Relaxed point defects in SbMg2Cu3O6 (C2/m)

Each is one defect in a periodic cell, named by the atoms that it adds and removes. Nearby atoms may have rearranged, and its site needn't be the most stable one. Unless it was free, the lattice is the bulk crystal's, which may come from another functional.

Sb in place of one O atom (Cu24Mg16O47Sb9, charge +1), loosely relaxed in r2SCAN+rVV10:
96
Lattice="-10.6472 0 0.0274 -5.3236 9.226 0.0137 3.5722 0 -11.4618" pbc="T T T"
Mg -7.031 6.167 -11.432
Sb -1.708 0.044 -11.296
O 0.081 3.168 -10.47
O -2.641 4.536 -10.461
O -7.886 1.478 -10.408
O -5.282 3.118 -10.45
O -7.978 4.606 -10.405
O -10.555 6.095 -10.39
O -5.211 6.066 -10.405
O -7.933 7.644 -10.358
O -2.564 7.704 -10.417
O -10.69 9.207 -10.397
O -5.164 9.17 -10.393
Cu -4.421 1.497 -9.432
Sb -2.202 1.619 -8.696
Cu -7.934 1.441 -8.574
Cu 0.047 3.204 -8.603
Cu -5.49 3.427 -8.577
Cu -2.576 4.498 -8.61
Cu -7.94 4.617 -8.568
Cu -10.591 6.092 -8.552
Cu -5.277 6.083 -8.574
Cu -2.6 7.772 -8.582
Cu -5.197 9.21 -8.558
Cu -8.005 7.735 -8.543
Cu -10.758 8.807 -8.506
O -2.543 4.596 -6.767
O 0.112 0.001 -6.726
O -7.973 1.478 -6.741
O -2.612 1.464 -6.659
O 0.026 3.145 -6.738
O -5.331 3.173 -6.747
O -7.886 4.637 -6.732
O -10.634 6.104 -6.714
O -5.324 6.119 -6.744
O -2.647 7.74 -6.749
O -7.986 7.753 -6.711
O -10.542 9.18 -6.691
Mg -6.166 1.541 -5.738
Mg -8.82 3.084 -5.712
Mg -3.514 3.085 -5.694
Sb -11.483 4.612 -5.692
Sb -6.176 4.637 -5.707
Mg -8.831 6.154 -5.674
Mg -3.503 6.154 -5.74
Mg -11.493 7.677 -5.655
Mg -6.162 7.696 -5.694
Sb -14.139 9.223 -5.688
Sb -8.84 9.205 -5.653
Mg -0.821 1.536 -5.643
O -7.108 0.003 -4.692
O -9.659 1.493 -4.692
O -4.372 1.489 -4.698
O -7.017 3.139 -4.703
O -1.697 3.143 -4.691
O -9.774 4.619 -4.671
O -4.448 4.634 -4.717
O -12.355 6.087 -4.679
O -7.017 6.107 -4.675
O -4.343 7.743 -4.69
O -7.115 9.207 -4.659
O -9.681 7.731 -4.62
Cu -9.837 1.436 -2.882
Cu -4.39 1.456 -2.855
Cu -7.029 3.194 -2.878
Cu -1.733 3.175 -2.858
Cu -4.35 4.712 -2.893
Cu -4.381 7.764 -2.85
Cu -9.712 4.623 -2.838
Cu -12.382 6.082 -2.838
Cu -7.045 6.061 -2.839
Cu -9.767 7.81 -2.772
Cu -12.346 9.125 -2.849
Cu -7.058 9.199 -2.835
O -9.887 1.476 -1.052
O -4.293 4.714 -1.064
O -4.41 1.517 -1.029
O -7.062 3.117 -1.031
O -1.78 3.141 -1.024
O -9.648 4.605 -1.003
O -12.397 6.098 -0.999
O -7.086 6.071 -0.999
O -4.434 7.754 -1.008
O -12.323 9.161 -1.017
O -7.018 9.2 -1.011
O -9.796 7.796 -0.929
Mg -8.031 1.494 -0.517
Mg -5.195 3.168 -0.229
Mg -2.627 1.529 -0.005
Mg -10.649 3.076 0.005
Sb -13.249 4.638 0.026
Sb -7.946 4.601 0.016
Mg -5.274 6.158 0.011
Mg -13.256 7.674 0.028
Mg -7.964 7.67 0.005
Sb -5.337 9.201 0.011

Sb in place of one O atom (Cu24Mg16O47Sb9, charge +3), loosely relaxed in r2SCAN+rVV10:
96
Lattice="-10.6472 0 0.0274 -5.3236 9.226 0.0137 3.5722 0 -11.4618" pbc="T T T"
Sb -12.346 9.225 -11.368
O -5.2 3.177 -10.467
O -10.54 6.08 -10.475
O -7.974 7.73 -10.453
O -7.959 1.528 -10.38
O -2.654 1.479 -10.435
O 0.075 3.127 -10.442
O -8.007 4.606 -10.433
O -2.677 4.638 -10.449
O -5.253 6.121 -10.448
O -2.637 7.668 -10.412
O -5.378 9.22 -10.419
Sb -10.65 8.485 -8.852
Cu -5.111 3.504 -8.659
Cu -2.764 1.433 -8.606
Cu -8.112 1.516 -8.567
Cu 0.074 3.152 -8.616
Cu -7.983 4.593 -8.604
Cu -2.635 4.599 -8.621
Cu -10.607 5.867 -8.617
Cu -5.297 6.113 -8.622
Cu -2.616 7.736 -8.603
Cu -8.015 7.78 -8.613
Cu -5.304 9.218 -8.601
Cu -5.799 1.458 -7.916
O -2.731 1.448 -6.769
O -5.338 3.135 -6.813
O -0.016 3.096 -6.791
O -7.92 4.593 -6.776
O -2.591 4.577 -6.793
O -10.681 6.046 -6.768
O -5.352 6.09 -6.797
O -2.676 7.735 -6.777
O -8.04 7.752 -6.77
O -5.25 9.214 -6.779
O -5.293 -0.001 -6.685
O -7.972 1.452 -6.72
Sb -6.216 4.626 -5.751
Sb -0.881 4.57 -5.752
Mg -3.546 6.119 -5.751
Mg -0.874 1.516 -5.747
Mg -8.873 3.063 -5.713
Mg -3.536 3.063 -5.727
Mg -8.877 6.126 -5.727
Mg -6.204 7.675 -5.742
Sb -8.842 9.211 -5.661
Sb -3.561 9.194 -5.719
Mg -11.552 7.63 -5.638
Mg -6.247 1.504 -5.362
O -9.712 1.457 -4.69
O -4.371 1.48 -4.668
O -1.73 3.09 -4.738
O -7.073 3.166 -4.707
O -9.822 4.593 -4.708
O -4.51 4.588 -4.745
O -12.4 6.043 -4.722
O -7.065 6.101 -4.742
O -9.727 7.726 -4.694
O -4.406 7.707 -4.731
O -7.131 9.205 -4.688
O -12.519 9.145 -4.634
Cu -1.74 3.103 -2.896
Cu -7.059 3.264 -2.88
Cu -9.75 4.602 -2.871
Cu -4.425 4.602 -2.899
Cu -12.389 5.962 -2.9
Cu -7.074 6.106 -2.899
Cu -9.766 7.747 -2.851
Cu -4.475 7.753 -2.886
Cu -9.751 1.445 -2.836
Cu -4.393 1.462 -2.827
Cu -12.505 9.177 -2.803
Cu -7.003 9.214 -2.835
O -1.776 3.081 -1.055
O -7.054 3.212 -1.059
O -4.336 4.598 -1.058
O -12.371 5.992 -1.075
O -7.11 6.146 -1.059
O -7.091 0.016 -0.981
O -1.63 0.001 -0.999
O -9.737 1.494 -0.984
O -4.481 1.481 -0.998
O -9.663 4.618 -1.036
O -4.441 7.728 -1.046
O -9.819 7.76 -1.014
Mg -13.237 7.55 -0.281
Mg -7.915 1.673 -0.155
Sb -2.623 4.557 -0.055
Mg -5.302 6.14 -0.062
Sb -5.335 0.004 0.006
Mg -2.64 1.516 -0.026
Mg -10.62 3.077 0.005
Mg -5.295 3.096 0.003
Sb -7.947 4.673 -0.046
Mg -10.617 6.129 -0.008
Mg -7.977 7.713 -0.031

Sb in place of one O atom (Cu24Mg16O47Sb9, charge -1), loosely relaxed in r2SCAN+rVV10:
96
Lattice="-10.6472 0 0.0274 -5.3236 9.226 0.0137 3.5722 0 -11.4618" pbc="T T T"
Sb -7.013 9.222 -11.418
Sb -12.352 9.219 -11.248
O -2.484 1.531 -10.465
O 0.099 3.112 -10.457
O -5.196 3.166 -10.495
O -2.654 4.611 -10.46
O -5.229 6.088 -10.457
O -2.692 7.601 -10.468
O -8.001 1.6 -10.414
O -7.955 4.601 -10.443
O -10.529 6.055 -10.448
O -7.803 7.691 -10.448
O -5.299 9.222 -10.423
Sb -5.049 0.12 -9.283
Cu -3.068 7.287 -8.653
Cu 0.068 0.014 -8.595
Cu -2.582 1.494 -8.596
Cu -8.083 1.66 -8.562
Cu -5.263 3.019 -8.628
Cu 0.091 3.053 -8.624
Cu -7.895 4.531 -8.612
Cu -2.678 4.645 -8.623
Cu -5.277 6.037 -8.618
Cu -10.674 6.776 -8.605
Cu -7.983 7.78 -8.587
Cu -12.16 8.811 -7.885
O -5.327 3.116 -6.76
O 0.006 3.122 -6.79
O -7.89 4.598 -6.776
O -2.585 4.637 -6.788
O -5.324 6.102 -6.776
O 0.078 0.012 -6.746
O -8.008 1.473 -6.691
O -2.658 1.484 -6.741
O -10.662 6.141 -6.745
O -7.98 7.772 -6.729
O -2.732 7.758 -6.734
O -10.577 9.224 -6.486
Mg -3.508 3.088 -5.754
Sb -11.492 4.639 -5.781
Sb -6.173 4.606 -5.766
Mg -8.834 6.155 -5.772
Sb -3.508 0.01 -5.672
Sb 1.754 0.014 -5.679
Mg -0.872 1.56 -5.736
Mg -8.849 3.084 -5.707
Mg -3.531 6.151 -5.702
Mg -6.195 7.689 -5.733
Mg -6.164 1.548 -5.641
Mg -11.453 7.669 -5.525
O -1.696 3.175 -4.751
O -1.779 0.013 -4.679
O -9.734 1.508 -4.654
O -4.307 1.553 -4.652
O -7.037 3.145 -4.715
O -9.788 4.625 -4.733
O -4.471 4.616 -4.725
O -12.374 6.079 -4.691
O -7.027 6.08 -4.743
O -4.411 7.735 -4.671
O -9.602 7.687 -4.626
O -12.507 9.217 -4.619
Cu -7.018 3.205 -2.888
Cu -1.736 3.198 -2.909
Cu -9.726 4.626 -2.894
Cu -4.398 4.598 -2.885
Cu -12.365 6.009 -2.86
Cu -7.069 6.05 -2.908
Cu -1.642 0.009 -2.834
Cu -9.779 1.458 -2.808
Cu -4.351 1.507 -2.839
Cu -9.646 7.725 -2.817
Cu -4.439 7.78 -2.819
Cu -12.443 9.218 -2.79
O -1.776 3.142 -1.074
O -7.034 3.172 -1.065
O -9.643 4.613 -1.06
O -4.321 4.597 -1.053
O -7.094 6.085 -1.078
O -1.605 0.008 -0.995
O -9.732 1.476 -0.98
O -4.415 1.464 -1.025
O -12.365 6.05 -1.034
O -9.74 7.749 -1.008
O -4.396 7.749 -0.988
O -12.333 9.219 -0.956
Mg -7.893 1.629 -0.131
Mg -13.218 7.59 -0.053
Mg -7.939 7.694 -0.052
Mg -2.61 1.534 -0.04
Mg -10.605 3.062 -0.019
Mg -5.25 3.089 -0.021
Sb -13.259 4.597 0.028
Sb -7.931 4.632 -0.028
Mg -10.581 6.127 -0.014
Mg -5.265 6.151 -0.027

Sb in place of one O atom (Cu24Mg16O47Sb9, charge +2, atomic moments summing to 0.9 μB), loosely relaxed in r2SCAN+rVV10:
96
Lattice="-10.6472 0 0.0274 -5.3236 9.226 0.0137 3.5722 0 -11.4618" pbc="T T T"
Mg -7.035 6.159 -11.43
Mg -4.401 7.674 -11.438
Sb -1.769 9.206 -11.438
Sb -1.749 0.022 -11.325
O 0.069 3.162 -10.453
O -2.644 4.541 -10.454
O -7.893 1.479 -10.396
O -5.232 3.088 -10.448
O -7.982 4.597 -10.395
O -10.559 6.093 -10.385
O -5.219 6.059 -10.398
O -7.943 7.65 -10.354
O -2.566 7.713 -10.402
O -10.667 9.219 -10.404
O -5.222 9.199 -10.377
Cu -4.224 1.506 -9.627
Cu 0.082 0.028 -8.566
Cu -7.951 1.457 -8.566
Sb -2.095 1.685 -8.602
Cu 0.111 3.237 -8.593
Cu -5.414 3.323 -8.581
Cu -2.584 4.499 -8.604
Cu -7.928 4.597 -8.563
Cu -5.294 6.048 -8.571
Cu -2.578 7.769 -8.573
Cu -10.591 6.105 -8.549
Cu -8.014 7.731 -8.537
Cu -10.698 8.941 -8.527
O -5.318 3.16 -6.751
O -2.544 4.587 -6.764
O -2.657 7.737 -6.751
O 0.1 0.006 -6.725
O -7.983 1.479 -6.74
O -2.62 1.475 -6.656
O 0.02 3.14 -6.737
O -7.886 4.628 -6.733
O -10.635 6.099 -6.715
O -5.328 6.113 -6.746
O -7.986 7.759 -6.706
O -10.532 9.19 -6.706
Mg -6.167 1.539 -5.738
Mg -8.82 3.081 -5.698
Mg -3.518 3.089 -5.665
Sb -11.487 4.617 -5.683
Sb -6.173 4.631 -5.712
Mg -8.834 6.146 -5.671
Mg -3.508 6.153 -5.735
Mg -11.497 7.673 -5.672
Mg -6.166 7.69 -5.687
Sb -14.141 9.221 -5.684
Mg -0.824 1.533 -5.597
Sb -8.847 9.199 -5.64
O -9.658 1.49 -4.686
O -4.372 1.482 -4.687
O -7.01 3.134 -4.713
O -1.696 3.143 -4.68
O -9.778 4.612 -4.666
O -4.453 4.635 -4.713
O -12.36 6.089 -4.677
O -7.02 6.099 -4.677
O -4.349 7.746 -4.689
O -12.425 9.224 -4.695
O -9.692 7.726 -4.623
O -7.125 9.205 -4.647
Cu -9.892 1.431 -2.886
Cu -6.999 3.225 -2.894
Cu -4.355 4.719 -2.888
Cu -12.326 9.083 -2.875
Cu -4.415 1.442 -2.841
Cu -1.737 3.182 -2.846
Cu -9.725 4.607 -2.831
Cu -12.385 6.074 -2.835
Cu -7.046 6.075 -2.838
Cu -9.76 7.8 -2.773
Cu -4.393 7.767 -2.848
Cu -7.083 9.183 -2.817
O -9.925 1.48 -1.056
O -7.052 3.141 -1.051
O -4.295 4.714 -1.057
O -4.445 1.51 -1.008
O -1.791 3.136 -1.011
O -9.649 4.586 -0.991
O -12.397 6.093 -0.993
O -7.091 6.083 -0.996
O -4.442 7.766 -1.003
O -12.328 9.126 -1.047
O -7.034 9.198 -0.988
O -9.796 7.791 -0.925
Mg -8.038 1.496 -0.724
Mg -5.207 3.18 -0.222
Mg -2.639 1.531 -0.008
Mg -10.649 3.071 0.022
Sb -13.253 4.637 0.029
Sb -7.943 4.609 0.012
Mg -5.279 6.165 0.014
Mg -13.272 7.663 0.025

Sb in place of one Cu atom (Cu23Mg16O48Sb9, charge +2), loosely relaxed in r2SCAN+rVV10:
96
Lattice="-10.6472 0 0.0274 -5.3236 9.226 0.0137 3.5722 0 -11.4618" pbc="T T T"
Mg -4.402 1.536 -11.429
Mg -1.748 3.072 -11.442
Sb -4.407 4.617 -11.433
Mg -1.747 6.14 -11.429
Mg -9.721 7.68 -11.397
Sb -7.065 9.223 -11.428
O -7.948 1.506 -10.61
O -5.409 0.02 -10.4
O -0.004 0.03 -10.439
O -2.59 1.479 -10.404
O -5.3 3.13 -10.411
O 0.096 3.109 -10.439
O -8.018 4.576 -10.415
O -2.697 4.609 -10.401
O -10.576 6.081 -10.387
O -5.258 6.095 -10.4
O -7.904 7.736 -10.388
O -2.598 7.799 -10.416
Cu -5.408 0.1 -8.563
Cu 0.119 0.112 -8.605
Cu -2.645 1.448 -8.583
Sb -7.959 1.756 -8.571
Cu -5.403 3.095 -8.57
Cu 0.115 3.1 -8.597
Cu -7.974 4.518 -8.57
Cu -2.646 4.595 -8.583
Cu -10.621 6.045 -8.563
Cu -5.319 6.039 -8.577
Cu -7.972 7.768 -8.57
Cu -2.637 7.93 -8.584
O 0.119 0.021 -6.769
O -2.701 1.479 -6.763
O 0.01 3.131 -6.757
O -2.594 4.609 -6.765
O -5.362 6.079 -6.754
O -8.035 7.736 -6.751
O -2.69 7.799 -6.753
O -5.288 0.03 -6.729
O -5.386 3.108 -6.727
O -7.921 4.575 -6.724
O -10.68 6.097 -6.74
O -7.989 1.507 -6.528
Mg -0.889 1.535 -5.74
Mg -3.542 3.071 -5.723
Sb -6.204 4.614 -5.687
Sb -0.882 4.617 -5.734
Mg -3.544 6.14 -5.739
Mg -8.873 6.155 -5.702
Mg -11.53 7.684 -5.687
Mg -6.215 7.68 -5.745
Sb -8.873 9.224 -5.711
Mg -6.189 1.53 -5.554
Mg -8.881 3.091 -5.551
Sb -3.554 9.199 -5.621
O -9.771 1.462 -4.651
O -4.363 1.482 -4.682
O -1.727 3.129 -4.736
O -9.832 4.644 -4.67
O -4.484 4.607 -4.7
O -12.393 6.092 -4.688
O -7.067 6.098 -4.692
O -4.425 7.696 -4.695
O -9.724 7.751 -4.687
O -7.147 9.21 -4.732
O -7.043 3.157 -4.625
O -12.481 9.171 -4.605
Cu -4.432 1.435 -2.852
Cu -1.798 3.212 -2.908
Cu -4.431 4.632 -2.852
Cu -4.432 7.656 -2.852
Cu -7.103 9.142 -2.901
Cu -9.754 1.446 -2.841
Cu -7.06 3.212 -2.797
Cu -9.755 4.7 -2.838
Cu -12.424 6.081 -2.837
Cu -7.085 6.082 -2.841
Cu -9.756 7.776 -2.839
Cu -12.407 9.144 -2.777
O -1.82 3.158 -1.081
O -7.03 9.171 -1.073
O -9.738 1.463 -1.03
O -4.5 1.484 -1.021
O -7.134 3.129 -0.97
O -9.678 4.644 -1.006
O -4.378 4.608 -1.005
O -12.443 6.098 -0.985
O -7.117 6.094 -0.99
O -4.438 7.698 -1.01
O -9.787 7.751 -0.991
O -12.363 9.212 -0.947
Mg -2.673 1.531 -0.148
Mg -10.63 3.09 -0.128
Sb -5.31 9.203 -0.086
Sb -2.659 4.614 -0.019
Mg -10.637 6.156 0.025
Mg -7.981 7.684 0.011

Sb in place of one Cu atom (Cu23Mg16O48Sb9, charge +1, atomic moments summing to 0.8 μB), loosely relaxed in r2SCAN+rVV10:
96
Lattice="-10.6472 0 0.0274 -5.3236 9.226 0.0137 3.5722 0 -11.4618" pbc="T T T"
Mg -4.4 1.538 -11.42
Mg -1.743 3.075 -11.435
Sb -4.407 4.615 -11.428
Mg -1.749 6.145 -11.428
Mg -9.725 7.685 -11.393
Sb -7.064 9.222 -11.424
O -7.943 1.512 -10.651
O -5.409 0.015 -10.407
O -0.009 0.024 -10.45
O -2.588 1.48 -10.406
O -5.291 3.135 -10.42
O 0.094 3.112 -10.448
O -8.018 4.585 -10.426
O -2.693 4.617 -10.404
O -10.578 6.084 -10.389
O -5.26 6.098 -10.403
O -7.907 7.735 -10.391
O -2.595 7.794 -10.427
Cu -5.422 0.102 -8.563
Cu 0.153 0.116 -8.603
Cu -2.645 1.445 -8.583
Sb -8.008 1.665 -8.573
Cu -5.445 3.079 -8.569
Cu 0.129 3.093 -8.598
Cu -7.969 4.479 -8.57
Cu -2.651 4.62 -8.583
Cu -10.615 6.044 -8.563
Cu -5.32 6.039 -8.576
Cu -7.963 7.769 -8.57
Cu -2.647 7.939 -8.584
O 0.108 0.009 -6.751
O -2.703 1.481 -6.761
O 0.008 3.131 -6.751
O -2.594 4.616 -6.762
O -5.359 6.085 -6.75
O -5.289 0.026 -6.722
O -5.376 3.116 -6.71
O -7.92 4.585 -6.713
O -10.677 6.098 -6.737
O -8.033 7.736 -6.749
O -2.691 7.791 -6.742
O -7.982 1.509 -6.497
Mg -0.889 1.534 -5.747
Mg -3.546 3.077 -5.729
Sb -6.2 4.615 -5.691
Sb -0.881 4.617 -5.738
Mg -3.542 6.145 -5.739
Mg -8.868 6.152 -5.705
Mg -11.531 7.683 -5.688
Mg -6.214 7.683 -5.745
Sb -8.871 9.223 -5.716
Mg -6.19 1.539 -5.56
Mg -8.874 3.089 -5.56
Sb -3.557 9.208 -5.623
O -4.363 1.482 -4.683
O -1.733 3.129 -4.74
O -9.83 4.641 -4.671
O -4.48 4.617 -4.695
O -12.389 6.09 -4.686
O -7.06 6.104 -4.69
O -9.721 7.748 -4.688
O -4.421 7.698 -4.691
O -7.151 9.214 -4.733
O -9.783 1.466 -4.646
O -7.039 3.168 -4.615
O -12.479 9.165 -4.599
Cu -4.432 1.44 -2.852
Cu -1.8 3.209 -2.912
Cu -4.43 7.663 -2.852
Cu -7.103 9.147 -2.907
Cu -9.753 1.446 -2.841
Cu -7.058 3.21 -2.791
Cu -4.431 4.634 -2.85
Cu -9.755 4.691 -2.839
Cu -12.422 6.083 -2.837
Cu -7.088 6.083 -2.841
Cu -9.755 7.771 -2.841
Cu -12.408 9.151 -2.773
O -1.821 3.164 -1.087
O -7.034 9.161 -1.083
O -9.722 1.463 -1.036
O -4.499 1.485 -1.022
O -7.124 3.13 -0.966
O -9.679 4.643 -1.008
O -4.379 4.615 -1.004
O -12.449 6.107 -0.988
O -7.121 6.091 -0.991
O -9.792 7.746 -0.995
O -4.439 7.699 -1.013
O -12.361 9.215 -0.944
Mg -2.671 1.53 -0.144
Mg -10.627 3.089 -0.116
Sb -5.313 9.21 -0.093
Sb -2.657 4.617 -0.016
Mg -10.641 6.153 0.027
Mg -7.982 7.684 0.012

Sb in place of one Mg atom (Cu24Mg15O48Sb9, charge +3), loosely relaxed in r2SCAN+rVV10:
96
Lattice="-10.6472 0 0.0274 -5.3236 9.226 0.0137 3.5722 0 -11.4618" pbc="T T T"
O 0.109 3.135 -10.46
O -5.396 0.042 -10.434
O -2.6 1.487 -10.422
O -7.896 1.559 -10.421
O -5.356 3.122 -10.421
O -7.979 4.544 -10.419
O -2.676 4.598 -10.415
O -5.291 6.049 -10.437
O -10.589 6.123 -10.397
O -7.936 7.744 -10.411
O -2.633 7.73 -10.414
O -5.36 9.22 -10.419
Cu -5.324 0.025 -8.573
Cu -2.656 1.452 -8.579
Cu 0.055 3.17 -8.602
Cu -2.643 4.608 -8.57
Cu -5.318 6.039 -8.577
Cu -7.978 7.775 -8.565
Cu -2.656 7.773 -8.566
Cu -5.299 9.225 -8.576
Cu -7.96 1.505 -8.543
Cu -5.358 3.132 -8.542
Cu -7.941 4.577 -8.541
Cu -10.621 6.086 -8.549
O 0.08 0.001 -6.764
O -2.693 1.482 -6.752
O -0.02 3.14 -6.775
O -5.254 0.007 -6.741
O -8.003 1.488 -6.724
O -5.356 3.128 -6.723
O -7.912 4.614 -6.723
O -2.595 4.616 -6.748
O -10.672 6.103 -6.726
O -5.353 6.087 -6.747
O -8.012 7.748 -6.737
O -2.683 7.748 -6.741
Mg -0.878 1.538 -5.754
Sb -3.539 0.001 -5.72
Sb 1.784 0.004 -5.733
Mg -6.2 1.538 -5.688
Mg -8.863 3.076 -5.707
Mg -3.539 3.073 -5.72
Sb -6.201 4.617 -5.697
Sb -0.878 4.616 -5.742
Mg -8.863 6.161 -5.705
Mg -3.539 6.153 -5.72
Mg -11.522 7.693 -5.69
Mg -6.203 7.693 -5.723
O -7.158 0.001 -4.677
O -1.824 0.006 -4.699
O -9.723 1.488 -4.69
O -4.386 1.482 -4.689
O -7.058 3.14 -4.667
O -1.722 3.127 -4.718
O -9.814 4.613 -4.69
O -4.484 4.616 -4.693
O -12.373 6.087 -4.667
O -7.053 6.104 -4.687
O -9.714 7.748 -4.676
O -4.395 7.748 -4.7
Cu -1.755 0.023 -2.867
Cu -9.769 1.505 -2.87
Cu -4.427 1.45 -2.862
Cu -1.716 3.132 -2.899
Cu -9.788 4.568 -2.872
Cu -4.439 4.611 -2.872
Cu -7.099 6.087 -2.865
Cu -4.424 7.771 -2.875
Cu -7.13 3.169 -2.84
Cu -12.41 6.038 -2.837
Cu -9.75 7.78 -2.849
Cu -12.425 9.225 -2.838
O -1.682 0.041 -1.005
O -4.48 1.488 -1.019
O -9.832 1.562 -0.992
O -7.189 3.136 -0.982
O -1.724 3.121 -1.021
O -9.748 4.543 -0.994
O -4.404 4.599 -1.026
O -12.437 6.049 -0.977
O -7.138 6.125 -1.018
O -9.791 7.745 -1.004
O -4.448 7.729 -1.028
O -12.366 9.219 -0.994
Sb -5.325 0.002 0.01
Mg -7.92 1.497 0.021
Mg -2.732 1.498 -0.002
Mg -5.326 3.049 0.011
Sb -10.652 3.078 0.025
Sb -7.906 4.662 0.02
Sb -2.744 4.66 -0.002
Mg -10.65 6.229 0.023
Mg -5.326 6.153 0.011
Mg -13.291 7.702 0.032
Mg -8.009 7.701 0.016
Sb -5.324 9.129 0.01

Sb in place of one Mg atom (Cu24Mg15O48Sb9, charge +1), loosely relaxed in r2SCAN+rVV10:
96
Lattice="-10.6472 0 0.0274 -5.3236 9.226 0.0137 3.5722 0 -11.4618" pbc="T T T"
Sb -7.073 3.081 -11.002
O -5.394 0.02 -10.441
O -2.577 1.482 -10.436
O 0.092 3.156 -10.446
O -2.618 4.65 -10.445
O -5.266 6.064 -10.447
O -10.654 6.157 -10.423
O -2.623 7.665 -10.447
O -7.937 7.767 -10.43
O -5.376 9.208 -10.43
O -8.112 1.214 -10.347
O -4.922 3.112 -10.349
O -8.169 4.923 -10.342
Cu 0.011 0 -8.598
Cu -2.636 1.461 -8.592
Cu 0.023 3.177 -8.595
Cu -2.597 4.626 -8.595
Cu -10.666 6.092 -8.572
Cu -5.301 6.055 -8.603
Cu -2.659 7.719 -8.597
Cu -7.982 7.768 -8.588
Cu -10.64 9.22 -8.583
Cu -8.095 1.272 -8.514
Cu -5.044 3.161 -8.517
Cu -8.102 4.846 -8.506
O -5.258 0.001 -6.761
O 0.072 0.008 -6.76
O -2.686 1.488 -6.753
O -0.023 3.129 -6.752
O -2.582 4.597 -6.754
O -5.355 6.085 -6.768
O -8.022 7.738 -6.751
O -2.696 7.748 -6.759
O -8.024 1.481 -6.705
O -5.342 3.121 -6.722
O -7.934 4.611 -6.708
O -10.67 6.084 -6.73
Mg -3.541 6.146 -5.75
Sb -3.544 0 -5.742
Mg -6.204 1.533 -5.716
Mg -0.88 1.538 -5.726
Mg -8.871 3.071 -5.685
Mg -3.532 3.071 -5.699
Sb -6.203 4.612 -5.726
Sb -0.875 4.607 -5.725
Mg -8.871 6.15 -5.686
Mg -11.529 7.686 -5.72
Mg -6.207 7.686 -5.747
Sb -3.55 9.221 -5.707
O -4.393 1.473 -4.703
O -7.05 3.131 -4.698
O -1.723 3.132 -4.674
O -4.486 4.623 -4.713
O -12.385 6.097 -4.696
O -7.047 6.104 -4.708
O -9.721 7.747 -4.698
O -4.404 7.729 -4.715
O -12.476 9.213 -4.679
O -7.155 9.218 -4.712
O -9.728 1.473 -4.649
O -9.825 4.608 -4.647
Cu -4.432 1.454 -2.872
Cu -7.065 3.168 -2.873
Cu -4.432 4.609 -2.886
Cu -12.44 6.084 -2.867
Cu -7.098 6.09 -2.882
Cu -9.75 7.786 -2.866
Cu -4.432 7.767 -2.888
Cu -12.415 9.214 -2.851
Cu -7.098 9.204 -2.882
Cu -9.814 1.507 -2.805
Cu -1.686 3.17 -2.825
Cu -9.793 4.538 -2.803
O -4.394 4.605 -1.052
O -4.453 7.735 -1.054
O -7.035 0.004 -1.028
O -4.473 1.489 -1.033
O -7.106 3.143 -1.043
O -12.479 6.116 -1.035
O -7.131 6.122 -1.048
O -9.792 7.753 -1.027
O -7.041 9.205 -1.048
O -9.857 1.516 -0.931
O -1.749 3.175 -0.95
O -9.694 4.546 -0.933
Sb -5.323 0.003 -0.002
Mg -7.928 1.517 -0.021
Mg -2.713 1.508 -0.033
Mg -5.308 3.067 0.013
Sb -7.883 4.641 0.004
Sb -2.733 4.696 -0.007
Mg -10.652 6.219 -0.021
Mg -5.323 6.157 -0.038
Mg -13.305 7.711 0.026
Mg -8.003 7.687 0.01
Sb -5.354 9.13 -0.004
